Relaxed structures from a DFT study of gaseous SiMe3(OH); name: hydroxytrimethylsilane

They can include metastable forms and fragments. An ion may have rearranged or come apart. Learned potentials proposed many of the starting structures.

The cation of SiMe3(OH) (3 C, 10 H, 1 O and 1 Si atoms, charge +1, doublet), relaxed in ωB97X-D3(BJ):
15
pbc="F F F"
Si 0.241 -0.324 0.229
C -1.19 1.354 0.438
H -0.674 1.923 1.221
H -2.089 0.797 0.727
H -1.137 1.734 -0.59
C -0.65 -1.373 -0.984
H -1.619 -1.729 -0.604
H -0.018 -2.256 -1.191
H -0.806 -0.84 -1.934
C 1.737 0.626 -0.232
H 2.046 1.311 0.572
H 1.595 1.186 -1.168
H 2.551 -0.106 -0.386
O 0.284 -0.805 1.762
H -0.271 -1.497 2.143
